Relaxed structures: GaAs0.6875Sb0.3125/AlAs0.6875Sb0.3125 on In0.375Al0.625As(001)

Each layer is strained to the substrate's lattice, and an alloy is one quasirandom cell.

A superlattice of the two layers (Al24As36Ga24Sb12), relaxed in r2SCAN:
96
Lattice="8.235 0 0 0 8.235 0 0 0 34.7536" pbc="T T T"
Ga 4.033 8.22 0.645
Ga 0.079 8.23 0.672
Ga 0.028 4.119 0.815
Ga 4.091 4.127 0.792
As 2.066 8.224 2.124
As 2.067 4.124 2.221
As 6.169 4.122 2.193
Sb 6.166 8.223 2.16
Ga 2.063 2.028 3.556
Ga 2.068 6.202 3.583
Ga 6.172 2.136 3.65
Ga 6.168 6.091 3.675
As 0.03 2.053 4.989
As 4.087 2.053 5.001
As 0.03 6.181 5.005
As 4.089 6.178 5.047
Ga 0.007 0.003 6.418
Ga 4.113 0.024 6.448
Ga 0.099 4.114 6.358
Ga 4.016 4.091 6.396
As 2.042 0.019 7.846
As 6.197 0.029 7.846
As 2.038 4.096 7.843
Sb 6.194 4.101 7.864
Ga 2.055 6.164 9.197
Ga 1.986 2.068 9.287
Ga 6.178 6.29 9.301
Ga 6.279 1.96 9.391
As 0.046 2.051 10.84
Sb 0.033 6.189 10.838
Sb 4.083 6.184 10.844
Sb 4.098 2.046 10.851
Ga 0.119 0.096 12.338
Ga 3.985 0 12.436
Ga 8.23 4.031 12.355
Ga 4.129 4.112 12.448
Sb 6.193 0.016 13.834
As 2.04 4.098 13.783
As 6.199 4.091 13.834
As 2.027 0.02 13.893
Ga 2.028 6.126 15.22
Ga 2.055 2.109 15.253
Ga 6.174 2.145 15.348
Ga 6.202 6.082 15.303
As 4.085 6.127 16.641
As 0.03 2.107 16.705
As 4.082 2.106 16.693
As 0.029 6.127 16.694
Al 0.091 8.231 18.006
Al 4.022 8.222 17.98
Al 4.091 4.13 18.128
Al 0.023 4.121 18.154
As 6.166 4.127 19.53
As 2.066 8.226 19.475
Sb 6.165 8.226 19.501
As 2.066 4.127 19.56
Al 2.063 2.034 20.9
Al 2.068 6.202 20.927
Al 6.168 2.15 21.004
Al 6.164 6.086 21.031
As 0.032 2.051 22.333
As 4.08 2.051 22.35
As 0.033 6.187 22.352
As 4.081 6.185 22.401
Al 0.104 4.114 23.699
Al 4.003 4.093 23.742
Al 0.008 0.007 23.766
Al 4.108 0.029 23.805
As 2.038 0.025 25.203
As 6.197 0.037 25.192
As 2.033 4.09 25.204
Sb 6.191 4.098 25.22
Al 2.049 6.165 26.55
Al 1.97 2.067 26.652
Al 6.178 6.301 26.662
Al 6.285 1.952 26.764
Sb 4.09 2.05 28.226
As 0.047 2.054 28.226
Sb 0.035 6.181 28.228
Sb 4.076 6.178 28.225
Al 0.129 0.101 29.733
Al 3.973 0 29.838
Al 8.234 4.019 29.76
Al 4.126 4.108 29.858
Sb 6.197 0.013 31.246
As 2.036 4.095 31.199
As 6.203 4.091 31.234
As 2.021 0.019 31.315
Al 2.03 6.127 32.634
Al 2.054 2.105 32.672
Al 6.202 6.067 32.724
Al 6.176 2.156 32.764
As 4.086 6.123 34.043
As 0.029 2.106 34.107
As 4.085 2.106 34.093
As 0.03 6.124 34.095
